Relaxed crystal structures

CsRbAu2I6 (I-4m2), relaxed in r2SCAN+rVV10:
{"group": "I-4m2", "cell": {"a": 8.19, "c": 11.951}, "sites": [["Rb", "2c", 0, 0.5, 0.25], ["Cs", "2d", 0, 0.5, 0.75], ["Au", "2a", 0, 0, 0], ["Au", "2b", 0, 0, 0.5], ["I", "8g", 0.2318, 0.2318, 0], ["I", "4e", 0, 0, 0.2807]]}

CsRbPbI6 (F-43m), relaxed in r2SCAN+rVV10:
{"group": "F-43m", "cell": {"a": 11.645}, "sites": [["Rb", "4c", 0.25, 0.25, 0.25], ["Cs", "4d", 0.75, 0.75, 0.75], ["Pb", "4a", 0, 0, 0], ["I", "24f", 0.255, 0, 0]]}

CsRbCd2I6 (P63/mmc), relaxed in r2SCAN+rVV10:
{"group": "P6_3/mmc", "cell": {"a": 8.286, "c": 13.939}, "sites": [["Cs", "2a", 0, 0, 0], ["Rb", "2c", "1/3", "2/3", 0.25], ["Cd", "4f", "1/3", "2/3", 0.6244], ["I", "6g", 0.5, 0, 0], ["I", "6h", 0.8346, 0.6692, 0.25]]}

CsRbZrI6 (F-43m), relaxed in r2SCAN+rVV10:
{"group": "F-43m", "cell": {"a": 11.549}, "sites": [["Rb", "4c", 0.25, 0.25, 0.25], ["Cs", "4d", 0.75, 0.75, 0.75], ["Zr", "4a", 0, 0, 0], ["I", "24f", 0.2478, 0, 0]]}

CsRbSc2I6 (P63/mmc), relaxed in r2SCAN+rVV10:
{"group": "P6_3/mmc", "cell": {"a": 8.296, "c": 13.273}, "sites": [["Cs", "2a", 0, 0, 0], ["Rb", "2c", "1/3", "2/3", 0.25], ["Sc", "4f", "1/3", "2/3", 0.6356], ["I", "6g", 0.5, 0, 0], ["I", "6h", 0.8385, 0.677, 0.25]]}
